Relaxed structures from a DFT study of these cases:
- (diethylamino)trimethylsilane adsorbed on bare Ru(0001)
- the reaction SiMe3(NEt2) → C7H18NSi* + H* (by C-H scission; SiMe3(NEt2) = (diethylamino)trimethylsilane) on bare Ru(0001)
- the reaction SiMe3(NEt2) → SiMe3* + NEt2* (SiMe3(NEt2) = (diethylamino)trimethylsilane) on bare Ru(0001)

They can include metastable forms and reference structures, such as a clean host or a free molecule. Learned potentials proposed many of the starting structures, and made any amorphous part.

A slab (C7H19NRu64Si), relaxed in r2SCAN+rVV10 with the first 32 atoms held:
92
Lattice="10.788 0 0 -5.394 9.3427 0 0 0 27.5" pbc="T T F"
Ru 0 1.557 6
Ru 2.697 1.557 6
Ru 5.394 1.557 6
Ru 8.091 1.557 6
Ru -1.348 3.893 6
Ru 1.348 3.893 6
Ru 4.045 3.893 6
Ru 6.743 3.893 6
Ru -2.697 6.228 6
Ru 0 6.228 6
Ru 2.697 6.228 6
Ru 5.394 6.228 6
Ru -4.045 8.564 6
Ru -1.348 8.564 6
Ru 1.348 8.564 6
Ru 4.045 8.564 6
Ru 1.348 0.779 8.126
Ru 4.045 0.779 8.126
Ru 6.743 0.779 8.126
Ru 9.44 0.779 8.126
Ru 0 3.114 8.126
Ru 2.697 3.114 8.126
Ru 5.394 3.114 8.126
Ru 8.091 3.114 8.126
Ru -1.348 5.45 8.126
Ru 1.348 5.45 8.126
Ru 4.045 5.45 8.126
Ru 6.743 5.45 8.126
Ru -2.697 7.786 8.126
Ru 0 7.786 8.126
Ru 2.697 7.786 8.126
Ru 5.394 7.786 8.126
Ru 5.394 1.555 10.248
Ru 8.089 1.56 10.247
Ru 6.745 3.895 10.248
Ru 5.392 6.229 10.25
Ru -0.006 1.558 10.258
Ru 2.696 1.562 10.251
Ru -1.348 3.893 10.26
Ru 1.347 3.905 10.271
Ru 4.04 3.895 10.252
Ru -2.702 6.229 10.253
Ru 0.006 6.226 10.259
Ru 2.685 6.219 10.26
Ru -4.048 8.564 10.253
Ru -1.347 8.567 10.254
Ru 1.344 8.565 10.254
Ru 4.045 8.572 10.256
Ru 1.349 0.763 12.296
Ru 4.038 0.787 12.305
Ru 6.736 0.798 12.3
Ru 9.433 0.786 12.301
Ru -0.007 3.091 12.314
Ru 2.714 3.103 12.297
Ru 5.404 3.111 12.299
Ru 8.073 3.104 12.3
Ru 4.071 5.435 12.285
Ru -1.378 5.458 12.301
Ru 6.725 5.45 12.3
Ru -2.711 7.799 12.293
Ru -0.024 7.813 12.293
Ru 2.703 7.798 12.299
Ru 5.412 7.795 12.295
Ru 1.348 5.461 12.408
H 2.368 7.661 14.316
H -1.257 5.305 14.414
H -0.244 3.366 14.533
H 3.444 6.237 14.565
H 0.127 7.534 14.554
H 3.674 3.605 14.785
N 1.399 5.897 14.909
C 2.588 6.781 14.979
H 0.944 2.161 15.063
C -1.106 5.939 15.31
C 0.201 6.693 15.276
C 0.402 3.057 15.374
H -1.937 6.644 15.352
C 3.351 3.81 15.813
Si 1.59 4.396 15.914
H 3.83 8.079 16.109
H -0.288 2.776 16.176
H 4.069 4.508 16.249
H -1.186 5.254 16.155
H 0.353 7.168 16.254
C 3.003 7.394 16.312
H 3.424 2.866 16.362
H 2.207 7.969 16.785
H 3.36 6.64 17.014
C 1.211 4.777 17.715
H 0.185 5.109 17.882
H 1.878 5.517 18.157
H 1.34 3.847 18.277

A slab (C7H19NRu64Si), relaxed in r2SCAN+rVV10 with the first 32 atoms held:
92
Lattice="10.788 0 0 -5.394 9.3427 0 0 0 27.5" pbc="T T F"
Ru 0 1.557 6
Ru 2.697 1.557 6
Ru 5.394 1.557 6
Ru 8.091 1.557 6
Ru -1.348 3.893 6
Ru 1.348 3.893 6
Ru 4.045 3.893 6
Ru 6.743 3.893 6
Ru -2.697 6.228 6
Ru 0 6.228 6
Ru 2.697 6.228 6
Ru 5.394 6.228 6
Ru -4.045 8.564 6
Ru -1.348 8.564 6
Ru 1.348 8.564 6
Ru 4.045 8.564 6
Ru 1.348 0.779 8.126
Ru 4.045 0.779 8.126
Ru 6.743 0.779 8.126
Ru 9.44 0.779 8.126
Ru 0 3.114 8.126
Ru 2.697 3.114 8.126
Ru 5.394 3.114 8.126
Ru 8.091 3.114 8.126
Ru -1.348 5.45 8.126
Ru 1.348 5.45 8.126
Ru 4.045 5.45 8.126
Ru 6.743 5.45 8.126
Ru -2.697 7.786 8.126
Ru 0 7.786 8.126
Ru 2.697 7.786 8.126
Ru 5.394 7.786 8.126
Ru 2.694 6.228 10.244
Ru -1.353 8.566 10.248
Ru 1.347 8.565 10.244
Ru 4.042 8.566 10.244
Ru 0.009 1.555 10.261
Ru 2.687 1.555 10.278
Ru 5.393 1.558 10.252
Ru 8.091 1.555 10.258
Ru -1.348 3.894 10.255
Ru 1.344 3.892 10.255
Ru 4.044 3.896 10.256
Ru 6.738 3.894 10.254
Ru -2.698 6.231 10.256
Ru -0.001 6.228 10.252
Ru 5.39 6.229 10.262
Ru -4.044 8.579 10.259
Ru 4.071 0.772 12.297
Ru 6.746 0.779 12.301
Ru 9.403 0.786 12.287
Ru -0.018 3.132 12.303
Ru 2.7 3.137 12.318
Ru 5.411 3.12 12.297
Ru 8.075 3.118 12.298
Ru 6.74 5.439 12.301
Ru -1.347 5.457 12.302
Ru 1.34 5.467 12.299
Ru 4.044 5.46 12.297
Ru -2.687 7.76 12.295
Ru 0.008 7.778 12.296
Ru 2.676 7.778 12.295
Ru 5.381 7.761 12.294
Ru 1.354 0.783 12.405
H 3.106 2.842 14.419
H 5.54 8.099 14.383
H 9.987 0.272 14.501
H 3.999 0.801 14.488
H -2.981 8.078 14.564
H -0.664 3.249 14.678
N 1.258 0.461 14.886
C 5.391 9.029 14.982
H 2.11 4.174 15.062
C 2.535 3.196 15.302
C -3.015 8.914 15.293
C 3.74 0.217 15.389
H -0.892 8.785 15.487
C -0.478 2.804 15.665
Si 1.194 2.008 15.836
H 9.469 2.142 15.879
H 3.299 3.339 16.072
H 3.831 0.903 16.232
H 4.027 7.916 16.171
H -3.246 8.446 16.258
C 4.881 8.574 16.346
H -0.513 3.632 16.382
H 5.624 8.012 16.911
H 9.932 0.069 16.952
C 1.457 1.649 17.664
H 2.303 0.992 17.867
H 0.578 1.216 18.142
H 1.663 2.601 18.163

A slab (C7H19NRu64Si), relaxed in r2SCAN+rVV10 with the first 32 atoms held:
92
Lattice="10.788 0 0 -5.394 9.3427 0 0 0 27.5" pbc="T T F"
Ru 0 1.557 6
Ru 2.697 1.557 6
Ru 5.394 1.557 6
Ru 8.091 1.557 6
Ru -1.348 3.893 6
Ru 1.348 3.893 6
Ru 4.045 3.893 6
Ru 6.743 3.893 6
Ru -2.697 6.228 6
Ru 0 6.228 6
Ru 2.697 6.228 6
Ru 5.394 6.228 6
Ru -4.045 8.564 6
Ru -1.348 8.564 6
Ru 1.348 8.564 6
Ru 4.045 8.564 6
Ru 1.348 0.779 8.126
Ru 4.045 0.779 8.126
Ru 6.743 0.779 8.126
Ru 9.44 0.779 8.126
Ru 0 3.114 8.126
Ru 2.697 3.114 8.126
Ru 5.394 3.114 8.126
Ru 8.091 3.114 8.126
Ru -1.348 5.45 8.126
Ru 1.348 5.45 8.126
Ru 4.045 5.45 8.126
Ru 6.743 5.45 8.126
Ru -2.697 7.786 8.126
Ru 0 7.786 8.126
Ru 2.697 7.786 8.126
Ru 5.394 7.786 8.126
Ru 6.742 3.895 10.248
Ru -0.001 1.561 10.257
Ru 2.697 1.558 10.254
Ru 5.39 1.558 10.251
Ru 8.086 1.56 10.258
Ru -1.351 3.889 10.255
Ru 1.345 3.898 10.253
Ru 4.044 3.894 10.253
Ru -2.701 6.233 10.253
Ru 0.001 6.229 10.258
Ru 2.692 6.23 10.253
Ru 5.393 6.229 10.254
Ru -4.044 8.563 10.258
Ru -1.353 8.567 10.25
Ru 1.35 8.568 10.255
Ru 4.042 8.564 10.255
Ru 1.344 0.783 12.304
Ru 4.039 0.793 12.3
Ru 6.745 0.793 12.302
Ru 9.434 0.782 12.306
Ru 0.005 3.101 12.301
Ru 2.691 3.121 12.305
Ru 5.394 3.117 12.307
Ru 8.078 3.099 12.3
Ru -1.357 5.444 12.323
Ru 1.37 5.439 12.3
Ru 4.04 5.45 12.305
Ru 6.721 5.455 12.299
Ru -2.72 7.799 12.298
Ru 0.001 7.805 12.319
Ru 2.707 7.791 12.302
Ru 5.39 7.784 12.305
H -0.869 5.477 14.277
H -0.155 7.8 14.312
H 2.249 0.099 14.936
H -2.57 5.375 14.872
C -1.536 5.535 15.194
H 1.228 5.904 15.201
H 6.248 6.678 15.276
C -0.178 7.549 15.441
H -1.261 3.431 15.546
H 1.966 7.478 15.464
N -1.392 6.863 15.737
C 1.126 6.841 15.756
H -0.195 8.541 15.9
C 2.499 0.081 16.003
H 3.389 0.7 16.14
C -1.116 4.371 16.086
C 6.529 6.702 16.335
H -0.071 4.441 16.387
H 1.678 0.566 16.541
Si -2.691 7.67 16.608
H 6.592 5.671 16.69
H 1.197 6.622 16.825
H 5.709 7.185 16.874
H -1.735 4.353 16.986
C -2.25 7.705 18.426
H -1.301 8.221 18.59
H -2.151 6.694 18.828
H -3.013 8.226 19.009

A slab (C7H19NRu64Si), relaxed in r2SCAN+rVV10 with the first 32 atoms held:
92
Lattice="10.788 0 0 -5.394 9.3427 0 0 0 27.5" pbc="T T F"
Ru 0 1.557 6
Ru 2.697 1.557 6
Ru 5.394 1.557 6
Ru 8.091 1.557 6
Ru -1.348 3.893 6
Ru 1.348 3.893 6
Ru 4.045 3.893 6
Ru 6.743 3.893 6
Ru -2.697 6.228 6
Ru 0 6.228 6
Ru 2.697 6.228 6
Ru 5.394 6.228 6
Ru -4.045 8.564 6
Ru -1.348 8.564 6
Ru 1.348 8.564 6
Ru 4.045 8.564 6
Ru 1.348 0.779 8.126
Ru 4.045 0.779 8.126
Ru 6.743 0.779 8.126
Ru 9.44 0.779 8.126
Ru 0 3.114 8.126
Ru 2.697 3.114 8.126
Ru 5.394 3.114 8.126
Ru 8.091 3.114 8.126
Ru -1.348 5.45 8.126
Ru 1.348 5.45 8.126
Ru 4.045 5.45 8.126
Ru 6.743 5.45 8.126
Ru -2.697 7.786 8.126
Ru 0 7.786 8.126
Ru 2.697 7.786 8.126
Ru 5.394 7.786 8.126
Ru 2.695 1.559 10.244
Ru 1.345 3.89 10.249
Ru 4.04 3.895 10.24
Ru 4.043 8.565 10.25
Ru 0 1.56 10.259
Ru 5.391 1.558 10.252
Ru 8.087 1.56 10.25
Ru -1.353 3.909 10.263
Ru 6.745 3.895 10.252
Ru -2.689 6.226 10.281
Ru -0.014 6.227 10.269
Ru 2.7 6.23 10.252
Ru 5.394 6.227 10.251
Ru -4.05 8.569 10.251
Ru -1.346 8.559 10.259
Ru 1.34 8.565 10.251
Ru 1.334 0.809 12.293
Ru 4.059 0.801 12.294
Ru 6.734 0.779 12.306
Ru 9.439 0.773 12.296
Ru -0.003 3.084 12.293
Ru 2.709 3.087 12.295
Ru 5.376 3.113 12.297
Ru 8.075 3.098 12.293
Ru 6.712 5.422 12.298
Ru 1.369 5.456 12.305
Ru 4.065 5.456 12.292
Ru -2.706 7.811 12.331
Ru 0.026 7.812 12.297
Ru 2.7 7.799 12.294
Ru 5.348 7.793 12.289
Ru -1.353 5.444 12.42
H 1.371 4.822 14.194
H -3.612 7.704 14.165
H -1.896 8.219 14.582
H -0.263 3.48 14.667
H 6.515 4.643 14.656
H 8.786 3.437 14.824
H 0.034 7.06 14.896
N -1.179 5.353 14.973
C -2.836 7.803 14.972
C 1.363 5.404 15.148
H 2.178 6.127 15.132
C -1.102 3.896 15.25
C 0.045 6.093 15.414
H -3.26 8.562 15.634
C 6.698 5.049 15.661
Si -2.593 6.142 15.773
H 1.599 4.627 15.88
H 5.81 5.629 15.931
H 6.762 4.194 16.34
H -0.007 6.306 16.49
H -0.741 2.386 16.717
C -0.948 3.458 16.702
H -0.125 3.966 17.206
H -1.858 3.627 17.279
C -2.277 6.514 17.589
H -1.601 7.361 17.725
H -3.238 6.802 18.026
H -1.894 5.675 18.17

A slab (C7H19NRu64Si), relaxed in r2SCAN+rVV10 with the first 32 atoms held:
92
Lattice="10.788 0 0 -5.394 9.3427 0 0 0 27.5" pbc="T T F"
Ru 0 1.557 6
Ru 2.697 1.557 6
Ru 5.394 1.557 6
Ru 8.091 1.557 6
Ru -1.348 3.893 6
Ru 1.348 3.893 6
Ru 4.045 3.893 6
Ru 6.743 3.893 6
Ru -2.697 6.228 6
Ru 0 6.228 6
Ru 2.697 6.228 6
Ru 5.394 6.228 6
Ru -4.045 8.564 6
Ru -1.348 8.564 6
Ru 1.348 8.564 6
Ru 4.045 8.564 6
Ru 1.348 0.779 8.126
Ru 4.045 0.779 8.126
Ru 6.743 0.779 8.126
Ru 9.44 0.779 8.126
Ru 0 3.114 8.126
Ru 2.697 3.114 8.126
Ru 5.394 3.114 8.126
Ru 8.091 3.114 8.126
Ru -1.348 5.45 8.126
Ru 1.348 5.45 8.126
Ru 4.045 5.45 8.126
Ru 6.743 5.45 8.126
Ru -2.697 7.786 8.126
Ru 0 7.786 8.126
Ru 2.697 7.786 8.126
Ru 5.394 7.786 8.126
Ru -0.001 6.228 10.247
Ru 2.693 6.226 10.248
Ru 5.39 6.23 10.249
Ru 1.343 8.566 10.248
Ru 0.005 1.553 10.274
Ru 2.686 1.553 10.259
Ru 5.391 1.555 10.253
Ru 8.092 1.555 10.25
Ru -1.349 3.898 10.258
Ru 1.345 3.892 10.261
Ru 4.043 3.897 10.252
Ru 6.74 3.894 10.252
Ru -2.694 6.226 10.257
Ru -4.052 8.581 10.261
Ru -1.35 8.567 10.254
Ru 4.046 8.568 10.252
Ru 4.07 0.785 12.292
Ru 6.745 0.782 12.303
Ru 9.412 0.767 12.298
Ru -0.022 3.132 12.319
Ru 2.714 3.136 12.3
Ru 5.406 3.119 12.293
Ru 8.068 3.121 12.295
Ru 6.737 5.432 12.294
Ru -1.349 5.457 12.301
Ru 1.345 5.471 12.3
Ru 4.046 5.464 12.3
Ru -2.695 7.774 12.298
Ru 0.011 7.78 12.301
Ru 2.682 7.779 12.298
Ru 5.365 7.772 12.285
Ru 1.352 0.775 12.407
H 2.597 3.111 14.433
H -2.733 8.112 14.355
H 0.424 3.24 14.456
H 3.734 0.757 14.57
H -4.507 7.956 14.577
H 3.915 9.163 14.741
N 1.673 0.533 14.915
H -1.251 2.901 14.974
C -3.6 8.4 15.004
C 2.978 1.132 15.292
C 3.028 2.64 15.337
C -0.207 2.887 15.296
H 4.066 2.97 15.403
C 9.639 0 15.772
Si 0.284 1.18 15.885
H -0.084 3.65 16.072
H 2.473 3.065 16.175
H -3.187 6.673 16.167
H 4.447 8.368 16.222
H 8.791 0.445 16.301
H 3.297 0.747 16.269
C -3.329 7.74 16.352
H -2.426 8.114 16.837
H -4.169 7.851 17.037
C 0.763 1.327 17.696
H 1.595 2.01 17.873
H 1.01 0.372 18.16
H -0.101 1.734 18.23

A slab (C7H19NRu64Si), relaxed in r2SCAN+rVV10 with the first 32 atoms held:
92
Lattice="10.788 0 0 -5.394 9.3427 0 0 0 27.5" pbc="T T F"
Ru 0 1.557 6
Ru 2.697 1.557 6
Ru 5.394 1.557 6
Ru 8.091 1.557 6
Ru -1.348 3.893 6
Ru 1.348 3.893 6
Ru 4.045 3.893 6
Ru 6.743 3.893 6
Ru -2.697 6.228 6
Ru 0 6.228 6
Ru 2.697 6.228 6
Ru 5.394 6.228 6
Ru -4.045 8.564 6
Ru -1.348 8.564 6
Ru 1.348 8.564 6
Ru 4.045 8.564 6
Ru 1.348 0.779 8.126
Ru 4.045 0.779 8.126
Ru 6.743 0.779 8.126
Ru 9.44 0.779 8.126
Ru 0 3.114 8.126
Ru 2.697 3.114 8.126
Ru 5.394 3.114 8.126
Ru 8.091 3.114 8.126
Ru -1.348 5.45 8.126
Ru 1.348 5.45 8.126
Ru 4.045 5.45 8.126
Ru 6.743 5.45 8.126
Ru -2.697 7.786 8.126
Ru 0 7.786 8.126
Ru 2.697 7.786 8.126
Ru 5.394 7.786 8.126
Ru 2.696 6.228 10.243
Ru -1.352 8.565 10.248
Ru 1.347 8.565 10.245
Ru 4.042 8.566 10.245
Ru 0.009 1.556 10.261
Ru 2.686 1.556 10.279
Ru 5.394 1.559 10.253
Ru 8.09 1.555 10.258
Ru -1.348 3.894 10.254
Ru 1.344 3.891 10.253
Ru 4.043 3.897 10.256
Ru 6.738 3.896 10.254
Ru -2.698 6.232 10.256
Ru -0.001 6.229 10.252
Ru 5.39 6.228 10.262
Ru -4.043 8.579 10.257
Ru 4.069 0.774 12.3
Ru 6.751 0.779 12.3
Ru 9.402 0.788 12.284
Ru -0.017 3.131 12.302
Ru 2.696 3.14 12.314
Ru 5.409 3.125 12.298
Ru 8.076 3.119 12.299
Ru 6.741 5.436 12.301
Ru -1.345 5.454 12.303
Ru 1.342 5.466 12.298
Ru 4.042 5.456 12.299
Ru -2.686 7.76 12.295
Ru 0.009 7.775 12.295
Ru 2.674 7.78 12.296
Ru 5.382 7.765 12.296
Ru 1.354 0.783 12.405
H 3.976 0.865 14.439
H 5.615 8.033 14.351
H 10.009 0.175 14.505
H 3.061 2.869 14.492
H -2.926 8.069 14.549
H -0.766 3.062 14.716
N 1.273 0.423 14.887
C 5.432 8.949 14.969
H 1.988 4.149 15.093
C 3.767 0.253 15.337
C -2.97 8.909 15.275
C 2.454 3.196 15.356
H -0.837 8.847 15.405
C -0.543 2.677 15.721
Si 1.16 1.948 15.869
H 9.435 1.995 15.986
H 4.109 7.761 16.129
H 3.861 0.938 16.182
H 3.182 3.383 16.152
H -3.166 8.438 16.247
C 4.947 8.436 16.32
H -0.591 3.536 16.399
H 5.708 7.874 16.861
H 4.586 9.244 16.956
C 1.463 1.564 17.685
H 2.404 1.042 17.868
H 0.664 0.984 18.148
H 1.521 2.52 18.214

A slab (C7H19NRu64Si), relaxed in r2SCAN+rVV10 with the first 32 atoms held:
92
Lattice="10.788 0 0 -5.394 9.3427 0 0 0 27.5" pbc="T T F"
Ru 0 1.557 6
Ru 2.697 1.557 6
Ru 5.394 1.557 6
Ru 8.091 1.557 6
Ru -1.348 3.893 6
Ru 1.348 3.893 6
Ru 4.045 3.893 6
Ru 6.743 3.893 6
Ru -2.697 6.228 6
Ru 0 6.228 6
Ru 2.697 6.228 6
Ru 5.394 6.228 6
Ru -4.045 8.564 6
Ru -1.348 8.564 6
Ru 1.348 8.564 6
Ru 4.045 8.564 6
Ru 1.348 0.779 8.126
Ru 4.045 0.779 8.126
Ru 6.743 0.779 8.126
Ru 9.44 0.779 8.126
Ru 0 3.114 8.126
Ru 2.697 3.114 8.126
Ru 5.394 3.114 8.126
Ru 8.091 3.114 8.126
Ru -1.348 5.45 8.126
Ru 1.348 5.45 8.126
Ru 4.045 5.45 8.126
Ru 6.743 5.45 8.126
Ru -2.697 7.786 8.126
Ru 0 7.786 8.126
Ru 2.697 7.786 8.126
Ru 5.394 7.786 8.126
Ru 5.396 1.556 10.249
Ru -1.35 3.891 10.242
Ru 1.337 3.888 10.217
Ru 4.055 3.895 10.244
Ru -2.694 6.237 10.249
Ru 2.688 6.234 10.248
Ru 1.347 8.567 10.246
Ru 4.04 8.564 10.245
Ru 2.689 1.55 10.266
Ru 0 1.557 10.255
Ru 8.084 1.556 10.255
Ru 6.736 3.892 10.261
Ru -0.002 6.232 10.262
Ru 5.385 6.231 10.268
Ru -4.04 8.571 10.253
Ru -1.352 8.563 10.259
Ru 4.06 0.774 12.311
Ru 6.755 0.779 12.301
Ru 9.393 0.781 12.277
Ru 0.025 3.125 12.338
Ru 2.682 3.141 12.285
Ru 5.417 3.111 12.314
Ru 8.093 3.116 12.294
Ru 1.337 5.441 12.317
Ru -1.374 5.465 12.295
Ru 4.049 5.472 12.312
Ru 6.755 5.453 12.322
Ru -2.685 7.746 12.294
Ru 0.004 7.783 12.297
Ru 2.686 7.794 12.296
Ru 5.388 7.775 12.293
Ru 1.334 0.758 12.387
H 5.399 4.687 13.397
C 1.287 3.617 14.046
H 2.419 3.413 14.163
H 4.192 0.355 14.279
H 5.684 8.129 14.443
H 9.902 0.119 14.542
H 1.187 4.646 14.466
N 1.133 0.695 14.743
H 3.6 1.908 14.985
H 8.955 2.057 14.963
C 5.426 9.065 14.991
C 3.665 0.834 15.14
H -2.967 8.435 15.108
Si 0.654 2.383 15.3
C 2.347 0.144 15.419
H -1.4 3.628 15.598
C -1.168 2.559 15.669
H 4.363 0.658 15.964
H 4.23 8.057 16.435
C 5.136 8.665 16.434
H 2.176 0.145 16.5
H 9.38 2.23 16.683
C 1.51 2.721 16.941
H 2.598 2.75 16.882
H 5.936 8.065 16.867
H 10.355 0.189 17.073
H 1.176 3.705 17.285
H 1.229 1.999 17.712

A slab (C7H19NRu64Si), relaxed in r2SCAN+rVV10 with the first 32 atoms held:
92
Lattice="10.788 0 0 -5.394 9.3427 0 0 0 27.5" pbc="T T F"
Ru 0 1.557 6
Ru 2.697 1.557 6
Ru 5.394 1.557 6
Ru 8.091 1.557 6
Ru -1.348 3.893 6
Ru 1.349 3.893 6
Ru 4.046 3.893 6
Ru 6.743 3.893 6
Ru -2.697 6.229 6
Ru 0 6.229 6
Ru 2.697 6.229 6
Ru 5.394 6.229 6
Ru -4.045 8.564 6
Ru -1.348 8.564 6
Ru 1.349 8.564 6
Ru 4.046 8.564 6
Ru 1.349 0.779 8.126
Ru 4.045 0.779 8.126
Ru 6.743 0.779 8.126
Ru 9.44 0.779 8.126
Ru 0 3.114 8.126
Ru 2.697 3.114 8.126
Ru 5.394 3.114 8.126
Ru 8.091 3.114 8.126
Ru -1.348 5.45 8.126
Ru 1.349 5.45 8.126
Ru 4.046 5.45 8.126
Ru 6.743 5.45 8.126
Ru -2.697 7.786 8.126
Ru 0 7.786 8.126
Ru 2.697 7.786 8.126
Ru 5.394 7.786 8.126
Ru -0.003 1.566 10.248
Ru 5.39 1.55 10.22
Ru 8.088 1.557 10.245
Ru 6.746 3.899 10.218
Ru 0.013 6.234 10.239
Ru -1.352 8.573 10.247
Ru 2.7 1.561 10.261
Ru -1.343 3.883 10.257
Ru 1.357 3.901 10.273
Ru 4.047 3.892 10.275
Ru -2.705 6.238 10.253
Ru 2.693 6.214 10.268
Ru 5.394 6.226 10.255
Ru -4.052 8.565 10.261
Ru 1.34 8.568 10.251
Ru 4.051 8.57 10.252
Ru 1.332 0.76 12.291
Ru 4.057 0.762 12.292
Ru 6.737 0.807 12.287
Ru 9.447 0.798 12.304
Ru -0.034 3.1 12.294
Ru 5.418 3.101 12.318
Ru 8.077 3.098 12.29
Ru -1.384 5.428 12.281
Ru 6.753 5.452 12.283
Ru -2.725 7.811 12.289
Ru 0.005 7.759 12.347
Ru 2.711 7.832 12.276
Ru 5.42 7.812 12.291
Ru 2.691 3.102 12.37
Ru 1.281 5.518 12.376
Ru 4.065 5.461 12.366
N 0.566 6.659 14.08
H -1.377 5.739 14.226
H 2.002 2.798 14.284
H 4.053 6.295 14.256
H 2.395 7.684 14.354
Si 4.566 3.638 14.477
C 4.448 5.495 14.931
C -0.532 6.089 14.877
C 2.885 2.872 14.974
C 1.535 7.324 14.963
H 0.472 9.189 15.031
H 0.273 4.116 15.162
H 5.447 5.841 15.205
H 3.053 1.845 15.307
H -1.017 6.887 15.453
H 6.713 3.465 15.722
H 1.974 6.594 15.651
C 0.994 8.522 15.725
H 5.825 1.945 15.825
C 5.719 3.029 15.847
H 2.486 3.466 15.804
C -0.154 4.92 15.766
H 3.79 5.555 15.804
H 1.822 9.072 16.178
H -1.046 4.534 16.263
H 0.565 5.205 16.537
H 0.304 8.234 16.52
H 5.324 3.325 16.826

A slab (C7H19NRu64Si), relaxed in r2SCAN+rVV10 with the first 32 atoms held:
92
Lattice="10.788 0 0 -5.394 9.3427 0 0 0 27.5" pbc="T T F"
Ru 0 1.557 6
Ru 2.697 1.557 6
Ru 5.394 1.557 6
Ru 8.091 1.557 6
Ru -1.348 3.893 6
Ru 1.348 3.893 6
Ru 4.045 3.893 6
Ru 6.743 3.893 6
Ru -2.697 6.228 6
Ru 0 6.228 6
Ru 2.697 6.228 6
Ru 5.394 6.228 6
Ru -4.045 8.564 6
Ru -1.348 8.564 6
Ru 1.348 8.564 6
Ru 4.045 8.564 6
Ru 1.348 0.779 8.126
Ru 4.045 0.779 8.126
Ru 6.743 0.779 8.126
Ru 9.44 0.779 8.126
Ru 0 3.114 8.126
Ru 2.697 3.114 8.126
Ru 5.394 3.114 8.126
Ru 8.091 3.114 8.126
Ru -1.348 5.45 8.126
Ru 1.348 5.45 8.126
Ru 4.045 5.45 8.126
Ru 6.743 5.45 8.126
Ru -2.697 7.786 8.126
Ru 0 7.786 8.126
Ru 2.697 7.786 8.126
Ru 5.394 7.786 8.126
Ru -0.005 1.567 10.245
Ru 2.7 1.561 10.248
Ru 5.394 1.551 10.225
Ru 4.039 3.9 10.225
Ru 0.01 6.237 10.244
Ru 2.697 6.218 10.249
Ru -4.042 8.557 10.245
Ru 1.336 8.57 10.249
Ru 8.085 1.559 10.259
Ru -1.348 3.889 10.264
Ru 1.352 3.893 10.255
Ru 6.736 3.893 10.276
Ru -2.701 6.235 10.262
Ru 5.389 6.226 10.255
Ru -1.35 8.572 10.255
Ru 4.063 8.577 10.263
Ru 1.343 0.778 12.301
Ru 4.041 0.796 12.297
Ru 6.722 0.783 12.286
Ru 9.471 0.78 12.29
Ru 0.031 3.097 12.288
Ru 2.705 3.108 12.297
Ru 5.376 3.11 12.33
Ru -1.346 5.45 12.28
Ru 4.035 5.433 12.287
Ru -2.694 7.831 12.287
Ru 2.732 7.811 12.275
Ru 5.401 7.817 12.288
Ru 8.094 3.089 12.371
Ru 1.335 5.501 12.368
Ru 6.727 5.47 12.377
Ru 0.029 7.746 12.366
N 0.696 6.631 14.077
H 6.926 6.371 14.217
H 8.863 2.786 14.323
H -1.13 5.545 14.283
H 2.546 7.678 14.279
Si 6.327 3.712 14.451
C 6.59 5.562 14.922
C -0.345 6.024 14.921
C 1.735 7.248 14.916
C 7.958 2.85 14.977
H 0.701 9.111 15.211
H 7.736 1.82 15.262
H 0.694 4.175 15.315
H 5.656 5.945 15.338
H 2.257 6.474 15.492
H -0.893 6.809 15.456
H 4.945 2.069 15.727
H 4.16 3.645 15.676
H 7.373 5.579 15.688
C 5.123 3.144 15.796
C 1.243 8.372 15.811
H 8.323 3.398 15.853
C 0.16 4.952 15.872
H 2.094 8.86 16.289
H -0.679 4.492 16.395
H 0.83 5.364 16.628
H 0.578 8.011 16.599
H 5.524 3.377 16.79
